Relaxed structures from a DFT study of interstitial H near the interface of SiO2 on the polar faces of GaN

They can include metastable forms and reference structures, such as a clean host or a free molecule. Learned potentials proposed many of the starting structures, and made any amorphous part.

A periodic cell (Ga79H7N75O73Si33, charge +1), relaxed in r2SCAN:
267
Lattice="11.4786 0 0 -0.4415 11.4701 0 0.483 -0.349 25.1699" pbc="T T T"
N 2.241 8.871 0.364
N 8.44 7.219 0.508
N 4.589 11.191 0.531
N 9.372 4.199 0.696
N 6.237 4.905 0.746
N 3.216 5.764 0.715
N 0.104 6.5 0.697
N 5.374 8.052 0.686
N 1.876 0.478 0.821
N 1.003 3.489 0.84
N 10.683 9.579 0.816
N 7.704 10.365 0.835
N 10.303 1.202 0.897
N 7.191 1.944 0.884
N 4.094 2.756 0.945
Ga 3.995 9.44 0.993
Ga 1.863 7.082 1.235
Ga 10.242 7.75 1.237
Ga 3.699 0.921 1.317
Ga 11.115 4.757 1.347
Ga 8.007 5.444 1.26
Ga 7.176 8.563 1.304
Ga 0.995 10.116 1.294
Ga 6.746 0.131 1.357
Ga 8.971 2.446 1.428
Ga 2.751 4.024 1.429
Ga 4.99 6.23 1.356
Ga 0.553 1.721 1.484
Ga 5.868 3.198 1.503
Ga 9.437 10.908 1.488
H 4.544 8.675 2.986
N 3.908 9.466 3.047
N 1.905 7.053 3.231
N 10.274 7.783 3.232
N 6.748 0.11 3.324
N 3.667 0.905 3.308
N 11.147 4.73 3.309
N 8.062 5.495 3.26
N 5.001 6.247 3.322
N 7.223 8.529 3.282
N 0.986 10.092 3.26
N 0.578 1.689 3.406
N 8.947 2.439 3.382
N 5.862 3.168 3.421
N 2.768 3.995 3.364
N 9.402 10.853 3.412
Ga 0.131 6.519 3.9
Ga 8.58 7.239 3.943
Ga 2.27 8.823 3.919
Ga 10.726 9.556 3.947
Ga 4.544 11.123 3.943
Ga 1.901 0.39 3.956
Ga 10.288 1.176 4.022
Ga 7.195 1.889 4.004
Ga 4.071 2.685 3.998
Ga 0.998 3.481 3.992
Ga 9.385 4.233 3.965
Ga 6.34 4.931 3.985
Ga 3.209 5.779 3.961
Ga 7.635 10.327 3.985
Ga 5.75 7.757 4.16
N 1.898 0.375 5.909
N 7.177 1.901 5.938
N 4.08 2.685 5.946
N 1 3.457 5.922
N 9.376 4.238 5.913
N 6.31 4.989 5.93
N 3.238 5.757 5.902
N 0.136 6.516 5.871
N 8.514 7.269 5.904
N 2.358 8.822 5.871
N 10.751 9.552 5.898
N 7.639 10.313 5.934
N 4.55 11.073 5.899
N 10.29 1.158 5.966
N 5.462 8.017 5.983
Ga 8.943 2.443 6.544
Ga 11.153 4.724 6.538
Ga 1.911 7.032 6.513
Ga 10.288 7.784 6.548
Ga 6.758 0.119 6.578
Ga 3.652 0.883 6.556
Ga 0.598 1.668 6.57
Ga 5.861 3.195 6.566
Ga 2.749 3.981 6.565
Ga 8.063 5.496 6.608
Ga 4.978 6.217 6.638
Ga 7.242 8.554 6.641
Ga 4.109 9.309 6.573
Ga 1.019 10.079 6.579
Ga 9.425 10.819 6.557
N 1.938 7.035 8.435
N 6.768 0.122 8.528
N 3.651 0.886 8.502
N 0.614 1.656 8.522
N 8.925 2.441 8.468
N 5.85 3.214 8.506
N 2.723 3.997 8.501
N 11.147 4.704 8.477
N 10.27 7.786 8.495
N 4.136 9.3 8.536
N 9.441 10.799 8.501
N 8.038 5.497 8.565
N 4.994 6.252 8.57
N 7.213 8.546 8.573
N 1.024 10.079 8.551
Ga 10.276 1.163 9.027
Ga 0.167 6.508 9.013
Ga 7.17 1.933 9.144
Ga 4.055 2.713 9.074
Ga 9.381 4.206 9.142
Ga 4.55 11.117 9.139
Ga 1.914 0.386 9.238
Ga 0.98 3.446 9.199
Ga 3.211 5.756 9.202
Ga 8.528 7.265 9.228
Ga 5.465 8.016 9.231
Ga 2.344 8.784 9.153
Ga 10.755 9.531 9.222
Ga 7.686 10.338 9.195
Ga 6.275 4.962 9.267
N 10.239 1.172 10.9
N 0.232 6.51 10.874
N 3.992 2.747 10.954
N 7.13 1.943 11.087
N 9.362 4.194 11.077
N 3.228 5.752 11.117
N 2.383 8.787 11.097
N 7.748 10.357 11.134
N 4.54 11.139 11.115
N 0.904 3.417 11.217
N 8.518 7.256 11.193
N 5.489 8.041 11.239
N 1.935 0.397 11.287
N 6.222 4.941 11.267
N 10.797 9.475 11.255
Ga 4.134 9.332 11.512
Ga 11.111 4.832 11.618
Ga 6.805 0.15 11.719
Ga 0.437 1.56 11.723
Ga 8.927 2.404 11.678
Ga 5.724 3.105 11.744
Ga 10.359 7.58 11.694
Ga 9.546 10.898 11.698
Ga 3.755 1.038 11.756
Ga 2.722 3.984 11.807
Ga 8.024 5.435 11.787
Ga 1.898 6.989 11.802
Ga 7.278 8.606 11.906
Ga 1.102 10.025 11.922
Ga 4.918 6.254 11.975
O 10.633 6.038 13.062
O 10.969 0.324 13.195
O 4.89 2.031 13.21
H 2.735 3.917 13.329
H 1.677 6.932 13.308
O 8.934 1.974 13.437
O 6.198 11.282 13.452
O 8.186 5.295 13.572
O 7.409 8.919 13.697
O 1.476 9.767 13.663
O 4.807 6.374 13.793
Si 9.825 0.919 14.267
Si 9.609 5.572 14.256
Si 7.076 10.34 14.418
O 8.503 11.105 14.748
Si 4.968 2.42 14.817
O 6.064 3.636 14.867
O 3.166 8.077 14.908
Si 2.393 9.498 14.948
O 10.148 4.237 14.959
O 3.555 10.644 14.953
Si 3.933 6.669 15.123
O 3.515 2.904 15.33
O 2.82 5.479 15.311
O 9.632 6.824 15.282
O 10.581 1.671 15.478
O 5.449 1.196 15.743
O 0.987 3.49 15.676
O 6.104 10.229 15.724
Si 10.899 3.198 15.94
Si 2.497 4.016 15.925
O 7.373 5.842 16.032
Si 4.742 11.078 15.979
Si 6.781 4.314 16.162
O 1.535 9.579 16.301
Si 8.521 6.947 16.44
O 4.786 6.783 16.536
O 8.185 8.525 16.648
O 7.909 3.295 16.701
O 10.489 9.886 16.842
O 5.622 4.439 17.296
O 10.355 3.353 17.475
O 2.63 4.107 17.509
Si 0.481 9.607 17.498
Si 9.013 9.657 17.48
O 4.221 10.812 17.486
O 8.096 10.977 17.675
Si 5.268 5.931 17.853
O 9.116 6.478 17.87
Si 8.823 3.204 18.047
O 0.505 8.182 18.29
O 0.892 10.812 18.521
O 6.598 6.428 18.686
O 8.576 1.82 18.827
Si 2.736 4.874 18.907
O 4.057 5.82 18.913
Si 4.866 -0.164 19.014
Si 7.998 0.322 18.986
O 9.37 9.2 19.002
O 6.407 0.293 19.138
O 8.357 4.364 19.09
Si 8.132 5.972 19.059
O 1.444 5.812 19.172
O 3.972 1.167 19.279
Si 0.978 7.307 19.571
O 2.874 3.672 19.957
O 4.019 10.056 19.997
Si 1.174 -0.126 20.05
O 2.258 8.05 20.222
O 1.623 1.413 20.283
Si 3.101 2.114 20.276
O 8.128 11.076 20.333
Si 9.418 10.108 20.351
O 8.59 6.623 20.46
O 10.678 11.11 20.484
O 11.226 7.141 20.637
Si 2.853 9.385 20.912
O 1.666 10.474 21.039
Si 9.766 7.372 21.284
O 9.467 8.956 21.474
O 3.935 2.223 21.66
O 5.355 0.075 22.273
O 3.214 8.944 22.45
Si 4.818 1.498 22.774
O 9.664 6.759 22.817
O 5.697 8.991 23.432
O 4.905 4.463 23.513
O 11.057 4.58 23.532
O 1.056 7.663 23.46
O 6.038 2.24 23.563
O 9.746 2.227 23.623
O 8.355 4.434 23.638
O 2.314 5.067 23.564
O 6.965 6.571 23.648
O 1.105 1.231 23.726
Si 2.214 8.727 23.721
Ga 5.626 10.755 23.708
O 7.817 -0.232 23.773
O 4.281 6.913 23.78
O 8.301 8.635 23.826
O 1.575 10.226 23.835
O 9.925 10.645 23.83
O 3.692 1.025 23.919
Ga 6.596 4.007 23.949
Ga 0.736 5.912 23.892
Si 8.526 7.049 23.926
Si 9.781 3.77 24.038
Ga 10.843 0.899 24.084
Si 3.769 5.394 24.079
Si 5.73 7.57 24.067
Si 2.29 0.297 24.225
Si 8.452 10.169 24.228
H 7.655 1.564 25.027
H 1.497 3.086 24.985
H 11.102 9.356 24.969
H 4.656 2.434 25.099

A periodic cell (Ga79H7N75O73Si33, net moment 1 μB), relaxed in r2SCAN:
267
Lattice="11.4786 0 0 -0.4415 11.4701 0 0.483 -0.349 25.1699" pbc="T T T"
N 2.239 8.85 0.252
Ga 4.072 9.422 0.369
N 8.455 7.222 0.476
N 4.622 11.228 0.528
N 5.42 7.968 0.642
N 9.381 4.189 0.68
N 6.247 4.881 0.723
N 3.222 5.747 0.684
N 0.118 6.492 0.681
N 1.9 0.46 0.807
N 1.013 3.473 0.836
N 10.72 9.57 0.824
N 7.717 10.36 0.813
N 10.317 1.188 0.898
N 7.208 1.926 0.892
N 4.107 2.732 0.949
Ga 1.884 7.069 1.232
Ga 11.126 4.748 1.35
Ga 8.014 5.438 1.256
Ga 10.259 7.741 1.253
Ga 7.185 8.551 1.329
Ga 1.045 10.094 1.304
Ga 6.769 0.12 1.41
Ga 3.713 0.901 1.365
Ga 8.989 2.442 1.442
Ga 2.762 4.008 1.431
Ga 4.99 6.197 1.38
Ga 0.57 1.705 1.494
Ga 5.881 3.188 1.523
Ga 9.458 10.892 1.5
H 4.192 9.314 2.486
N 8.067 5.499 3.242
N 1.913 7.061 3.219
N 10.262 7.777 3.233
N 3.692 0.89 3.331
N 11.157 4.727 3.303
N 4.998 6.255 3.316
N 7.198 8.536 3.275
N 1.045 10.069 3.262
N 6.763 0.123 3.351
N 0.597 1.675 3.409
N 8.966 2.442 3.385
N 5.877 3.188 3.43
N 2.775 3.987 3.359
N 9.422 10.846 3.414
N 4.134 9.315 3.502
Ga 0.132 6.523 3.904
Ga 8.525 7.258 3.943
Ga 1.923 0.377 3.98
Ga 10.3 1.172 4.034
Ga 7.21 1.91 4.023
Ga 4.089 2.691 4.013
Ga 1.007 3.477 3.999
Ga 9.387 4.246 3.968
Ga 6.33 4.989 3.991
Ga 3.223 5.777 3.958
Ga 5.481 7.996 4.019
Ga 2.315 8.8 3.989
Ga 10.751 9.542 3.95
Ga 7.646 10.312 3.996
Ga 4.573 11.142 4.047
N 1.907 0.377 5.926
N 1.008 3.459 5.927
N 9.383 4.243 5.913
N 6.317 4.995 5.933
N 3.241 5.763 5.9
N 0.142 6.519 5.872
N 8.52 7.273 5.902
N 2.354 8.822 5.926
N 10.76 9.555 5.899
N 7.645 10.318 5.941
N 10.298 1.16 5.972
N 7.188 1.912 5.952
N 4.088 2.692 5.956
N 5.453 8.032 5.955
N 4.561 11.101 5.976
Ga 11.159 4.73 6.543
Ga 1.915 7.029 6.534
Ga 10.286 7.786 6.549
Ga 6.778 0.13 6.609
Ga 3.655 0.899 6.593
Ga 0.604 1.67 6.582
Ga 8.954 2.451 6.555
Ga 5.87 3.211 6.577
Ga 2.759 3.993 6.57
Ga 8.068 5.505 6.608
Ga 4.996 6.254 6.611
Ga 7.215 8.541 6.613
Ga 4.126 9.306 6.605
Ga 1.022 10.08 6.605
Ga 9.428 10.817 6.565
N 3.651 0.896 8.532
N 0.616 1.664 8.534
N 8.934 2.446 8.48
N 5.856 3.22 8.519
N 2.731 4.003 8.507
N 11.151 4.71 8.484
N 1.94 7.035 8.454
N 10.274 7.791 8.5
N 9.446 10.806 8.51
N 6.78 0.131 8.553
N 8.045 5.501 8.57
N 4.999 6.262 8.563
N 7.214 8.55 8.566
N 4.14 9.306 8.565
N 1.028 10.084 8.571
Ga 10.281 1.167 9.044
Ga 0.168 6.515 9.025
Ga 4.06 2.722 9.088
Ga 7.178 1.942 9.158
Ga 0.988 3.455 9.203
Ga 9.385 4.212 9.151
Ga 3.224 5.762 9.203
Ga 8.527 7.274 9.225
Ga 5.471 8.021 9.241
Ga 2.351 8.788 9.169
Ga 10.758 9.536 9.229
Ga 7.69 10.334 9.2
Ga 4.555 11.121 9.155
Ga 1.914 0.39 9.255
Ga 6.277 4.976 9.266
N 10.246 1.177 10.922
N 0.231 6.514 10.89
N 3.996 2.752 10.969
N 7.139 1.949 11.103
N 9.367 4.196 11.09
N 3.237 5.758 11.122
N 2.387 8.789 11.112
N 7.752 10.359 11.144
N 4.545 11.144 11.128
N 0.914 3.428 11.221
N 8.523 7.258 11.202
N 1.934 0.399 11.306
N 6.225 4.948 11.277
N 5.495 8.043 11.255
N 10.798 9.479 11.259
Ga 11.116 4.834 11.628
Ga 4.137 9.338 11.56
Ga 6.806 0.151 11.719
Ga 0.448 1.575 11.731
Ga 8.933 2.406 11.696
Ga 5.73 3.111 11.744
Ga 10.361 7.593 11.698
Ga 9.548 10.897 11.712
Ga 3.754 1.036 11.765
Ga 2.728 3.993 11.811
Ga 8.027 5.44 11.789
Ga 1.904 6.992 11.806
Ga 7.28 8.607 11.908
Ga 1.102 10.023 11.92
Ga 4.922 6.264 11.98
O 10.649 6.018 13.09
O 10.937 0.289 13.228
O 4.899 2.036 13.221
H 2.738 3.942 13.336
H 1.697 6.914 13.315
O 6.646 -0.171 13.462
O 8.932 1.978 13.461
O 8.186 5.296 13.583
O 7.412 8.927 13.706
O 1.441 9.734 13.67
O 4.789 6.379 13.809
Si 9.809 0.908 14.286
Si 9.608 5.567 14.265
Si 7.066 10.343 14.422
Si 4.962 2.416 14.818
O 8.474 11.116 14.805
O 6.052 3.635 14.893
Si 2.371 9.495 14.943
O 3.534 10.644 14.935
O 10.122 4.241 15.009
O 3.144 8.075 14.962
Si 3.919 6.667 15.138
O 3.504 2.893 15.33
O 2.807 5.476 15.339
O 9.618 6.823 15.293
O 10.571 1.663 15.5
O 0.972 3.487 15.697
O 6.077 10.213 15.719
O 5.433 1.191 15.752
Si 2.488 4.003 15.925
Si 10.884 3.188 15.96
Si 4.722 11.071 15.96
O 7.356 5.836 16.052
Si 6.771 4.307 16.181
O 1.513 9.616 16.297
Si 8.505 6.943 16.444
O 4.774 6.77 16.557
O 7.9 3.289 16.722
O 8.154 8.518 16.657
O 10.45 9.898 16.816
O 5.621 4.427 17.326
O 10.349 3.333 17.504
O 2.644 4.069 17.512
Si 0.441 9.619 17.469
Si 8.98 9.665 17.465
O 4.195 10.799 17.467
O 8.055 10.978 17.677
Si 5.255 5.919 17.87
O 9.098 6.479 17.88
Si 8.813 3.197 18.066
O 0.465 8.18 18.24
O 0.834 10.817 18.509
O 6.58 6.42 18.713
O 8.55 1.816 18.85
Si 2.715 4.861 18.895
O 4.04 5.802 18.929
Si 4.829 -0.16 18.986
Si 7.96 0.321 18.987
O 9.356 9.216 18.988
O 6.367 0.302 19.134
O 8.352 4.362 19.108
O 1.416 5.802 19.114
Si 8.119 5.968 19.07
O 3.928 1.171 19.235
Si 0.953 7.3 19.509
Si 1.131 -0.131 20.039
O 2.821 3.67 19.965
O 3.981 10.066 19.978
O 2.248 8.037 20.136
O 1.603 1.397 20.291
Si 3.073 2.109 20.254
Si 9.389 10.116 20.34
O 8.079 11.057 20.332
O 8.582 6.627 20.467
O 10.631 11.139 20.478
O 11.217 7.144 20.592
Si 2.812 9.363 20.863
O 1.608 10.43 21.006
Si 9.773 7.378 21.266
O 9.466 8.961 21.458
O 3.944 2.208 21.615
O 5.336 0.038 22.237
O 3.16 8.886 22.394
Si 4.807 1.476 22.736
O 9.703 6.784 22.806
O 0.968 7.663 23.407
O 6.07 2.158 23.517
O 4.883 4.34 23.536
O 11.048 4.57 23.506
O 2.318 5.095 23.52
O 7.028 6.564 23.517
O 9.766 2.199 23.611
O 8.349 4.375 23.605
O 7.895 -0.247 23.674
O 1.114 1.241 23.727
O 4.373 6.819 23.682
Si 2.128 8.723 23.652
O 5.483 9.026 23.723
Ga 5.706 10.878 23.692
O 8.227 8.642 23.777
O 1.559 10.243 23.776
O 9.97 10.607 23.835
O 3.692 1.021 23.884
Ga 0.724 5.902 23.888
Si 8.565 7.067 23.91
Si 9.784 3.745 24.027
Ga 6.602 3.93 23.957
Si 5.797 7.474 24.036
Ga 10.86 0.88 24.1
Si 3.781 5.343 24.06
Si 2.295 0.297 24.219
Si 8.49 10.155 24.225
H 7.681 1.551 25.036
H 1.5 3.061 24.983
H 11.137 9.35 24.979
H 4.652 2.395 25.103

A periodic cell (Ga79H7N75O73Si33, net moment 1 μB), relaxed in r2SCAN:
267
Lattice="11.4786 0 0 -0.4415 11.4701 0 0.483 -0.349 25.1699" pbc="T T T"
N 2.252 8.815 0.354
N 8.449 7.187 0.484
N 5.426 7.965 0.603
N 4.58 11.068 0.584
N 9.369 4.168 0.674
N 6.244 4.862 0.715
N 3.211 5.726 0.682
N 0.092 6.466 0.674
N 1.887 0.446 0.83
N 1 3.457 0.826
N 10.694 9.552 0.809
N 7.711 10.346 0.832
N 10.312 1.175 0.89
N 7.186 1.906 0.885
N 4.104 2.706 0.949
Ga 4.038 9.254 1.007
Ga 8.007 5.42 1.247
Ga 1.849 7.034 1.227
Ga 10.24 7.723 1.237
Ga 3.718 0.862 1.312
Ga 11.109 4.728 1.337
Ga 4.99 6.181 1.334
Ga 7.19 8.534 1.29
Ga 1.014 10.076 1.289
Ga 6.741 0.094 1.357
Ga 8.975 2.42 1.412
Ga 2.752 3.988 1.405
Ga 0.561 1.693 1.487
Ga 5.875 3.176 1.509
Ga 9.446 10.881 1.485
N 4.003 9.095 3.033
H 4.148 10.1 3.062
N 8.05 5.498 3.235
N 1.863 7.024 3.211
N 10.239 7.776 3.223
N 7.176 8.545 3.247
N 6.771 0.149 3.334
N 3.678 0.908 3.319
N 2.746 3.991 3.337
N 11.137 4.719 3.293
N 4.976 6.245 3.277
N 1.014 10.075 3.252
N 0.59 1.673 3.405
N 8.975 2.45 3.363
N 5.864 3.191 3.424
N 9.408 10.848 3.404
Ga 3.2 5.78 3.932
Ga 0.096 6.512 3.897
Ga 8.498 7.263 3.928
Ga 5.432 8.016 3.905
Ga 2.273 8.775 3.915
Ga 10.729 9.539 3.941
Ga 1.904 0.371 3.977
Ga 10.295 1.169 4.024
Ga 7.244 1.962 4.011
Ga 4.059 2.751 4.002
Ga 0.985 3.476 3.991
Ga 9.376 4.255 3.957
Ga 6.311 5.004 3.974
Ga 7.637 10.31 3.981
Ga 5.11 0.065 4.192
N 1.895 0.386 5.916
N 7.175 1.926 5.938
N 4.071 2.703 5.942
N 0.993 3.467 5.915
N 9.368 4.254 5.9
N 6.298 5.012 5.912
N 3.223 5.772 5.87
N 0.122 6.528 5.859
N 8.497 7.285 5.882
N 5.419 8.065 5.854
N 2.35 8.838 5.854
N 10.749 9.56 5.884
N 7.633 10.331 5.922
N 10.283 1.168 5.96
N 4.555 11.139 5.998
Ga 11.146 4.74 6.538
Ga 1.902 7.045 6.507
Ga 10.265 7.795 6.54
Ga 6.802 0.146 6.64
Ga 3.613 0.929 6.626
Ga 0.588 1.68 6.579
Ga 8.947 2.465 6.551
Ga 5.855 3.231 6.571
Ga 2.74 4.011 6.566
Ga 8.049 5.518 6.597
Ga 4.976 6.283 6.575
Ga 7.181 8.551 6.58
Ga 4.106 9.309 6.568
Ga 1.014 10.082 6.587
Ga 9.421 10.821 6.556
N 1.931 7.057 8.42
N 3.639 0.908 8.537
N 0.604 1.672 8.523
N 8.921 2.459 8.466
N 5.842 3.236 8.504
N 2.716 4.015 8.494
N 11.141 4.72 8.47
N 8.031 5.513 8.549
N 4.986 6.286 8.521
N 10.26 7.801 8.482
N 7.19 8.562 8.526
N 4.129 9.322 8.503
N 1.023 10.094 8.544
N 9.44 10.813 8.493
N 6.772 0.145 8.553
Ga 10.267 1.175 9.033
Ga 0.165 6.531 9.007
Ga 4.049 2.738 9.091
Ga 9.373 4.229 9.142
Ga 7.163 1.959 9.16
Ga 0.974 3.463 9.202
Ga 3.215 5.784 9.183
Ga 8.505 7.292 9.207
Ga 2.364 8.807 9.179
Ga 10.757 9.543 9.219
Ga 7.681 10.337 9.187
Ga 4.54 11.106 9.177
Ga 1.901 0.394 9.256
Ga 6.256 5.001 9.252
Ga 5.44 8.052 9.251
N 10.231 1.186 10.903
N 0.226 6.522 10.867
N 3.983 2.769 10.964
N 7.132 1.97 11.092
N 9.359 4.211 11.073
N 3.229 5.769 11.097
N 2.39 8.803 11.082
N 7.743 10.37 11.119
N 4.543 11.15 11.104
N 0.9 3.431 11.214
N 8.518 7.274 11.177
N 5.492 8.049 11.205
N 10.794 9.493 11.245
N 1.926 0.407 11.289
N 6.215 4.96 11.255
Ga 11.11 4.85 11.613
Ga 6.781 0.157 11.692
Ga 3.766 1.032 11.731
Ga 0.434 1.568 11.724
Ga 8.923 2.421 11.684
Ga 5.72 3.126 11.742
Ga 10.355 7.603 11.672
Ga 9.537 10.905 11.693
Ga 2.719 4.013 11.805
Ga 8.016 5.458 11.772
Ga 1.909 7.029 11.779
Ga 7.247 8.616 11.88
Ga 4.128 9.345 11.884
Ga 1.125 10.015 11.915
Ga 4.918 6.304 11.954
O 10.639 6.042 13.065
O 10.964 0.337 13.196
O 4.889 2.058 13.212
H 2.711 3.956 13.329
H 1.689 6.919 13.287
O 6.714 -0.069 13.454
O 8.97 2.026 13.452
O 8.185 5.313 13.563
O 7.423 8.977 13.667
O 1.419 9.758 13.682
O 4.783 6.386 13.788
Si 9.606 5.588 14.249
Si 9.835 0.942 14.27
Si 7.088 10.391 14.395
Si 4.965 2.428 14.813
O 8.517 11.137 14.781
O 6.064 3.642 14.882
Si 2.373 9.505 14.942
O 10.131 4.266 14.993
O 3.133 8.079 14.978
O 3.52 10.668 14.981
Si 3.929 6.683 15.127
O 3.511 2.911 15.332
O 2.826 5.488 15.346
O 9.621 6.844 15.275
O 10.596 1.689 15.487
O 0.982 3.519 15.695
O 6.097 10.247 15.688
O 5.436 1.208 15.752
Si 10.896 3.217 15.949
Si 2.5 4.021 15.935
O 7.383 5.831 16.045
Si 4.736 11.086 15.969
Si 6.784 4.306 16.174
O 1.517 9.61 16.305
Si 8.522 6.947 16.442
O 4.803 6.782 16.538
O 7.906 3.28 16.717
O 8.17 8.519 16.67
O 10.473 9.891 16.857
O 5.634 4.436 17.316
O 10.357 3.355 17.492
O 2.643 4.081 17.526
Si 0.471 9.61 17.497
Si 8.997 9.657 17.491
O 4.257 10.806 17.492
O 8.072 10.97 17.698
Si 5.276 5.933 17.853
O 9.124 6.474 17.872
Si 8.825 3.2 18.058
O 0.504 8.176 18.281
O 0.879 10.803 18.54
O 6.604 6.432 18.694
O 8.585 1.818 18.848
Si 2.751 4.863 18.913
O 4.066 5.817 18.918
Si 4.872 -0.164 19.015
Si 7.996 0.324 19.009
O 9.366 9.203 19.015
O 8.357 4.363 19.099
Si 8.138 5.971 19.059
O 6.405 0.31 19.181
O 1.458 5.805 19.172
O 3.964 1.162 19.268
Si 0.986 7.303 19.558
O 2.892 3.669 19.979
O 4.019 10.058 19.999
Si 1.174 -0.13 20.064
O 2.261 8.053 20.211
O 1.625 1.41 20.292
Si 3.107 2.104 20.28
Si 9.42 10.106 20.365
O 8.132 11.075 20.355
O 8.6 6.621 20.46
O 10.679 11.11 20.509
O 11.237 7.135 20.627
Si 2.857 9.381 20.913
O 1.671 10.472 21.053
Si 9.781 7.364 21.279
O 9.481 8.947 21.48
O 3.946 2.176 21.664
O 5.347 0.015 22.293
O 3.218 8.925 22.447
Si 4.828 1.449 22.78
O 9.695 6.746 22.81
O 1.065 7.63 23.442
O 5.722 8.927 23.36
O 4.902 4.406 23.501
O 11.059 4.542 23.508
O 2.312 5.038 23.53
O 6.051 2.193 23.558
O 9.76 2.188 23.607
O 8.359 4.377 23.598
O 7.003 6.525 23.569
O 1.121 1.192 23.722
O 4.301 6.86 23.729
Si 2.223 8.688 23.719
Ga 5.609 10.669 23.72
O 7.787 -0.271 23.787
O 8.306 8.612 23.823
O 1.583 10.188 23.849
O 9.914 10.626 23.815
O 3.706 0.985 23.933
Ga 6.602 3.964 23.934
Ga 0.732 5.879 23.876
Si 8.544 7.027 23.908
Si 9.783 3.733 24.017
Si 5.76 7.505 24
Ga 10.858 0.869 24.082
Si 3.768 5.353 24.051
Si 2.302 0.26 24.234
Si 8.447 10.147 24.228
H 7.641 1.533 25.028
H 1.486 3.048 24.972
H 11.116 9.329 24.963
H 4.675 2.388 25.103
